Relaxed crystal structures

CdZnO2 (P41212), relaxed in HSE06:
{"group": "P4_12_12", "cell": {"a": 5.806, "c": 6.89}, "sites": [["Zn", "4a", 0.187, 0.187, 0], ["Cd", "4a", 0.8177, 0.8177, 0], ["O", "8b", 0.3413, 0.2985, 0.7662]]}

CdZnO2 (R-3m), relaxed in HSE06:
{"group": "R-3m", "cell": {"a": 3.164, "c": 15.69}, "sites": [["Cd", "3a", 0, 0, 0], ["Zn", "3b", 0, 0, 0.5], ["O", "6c", 0, 0, 0.2414]]}
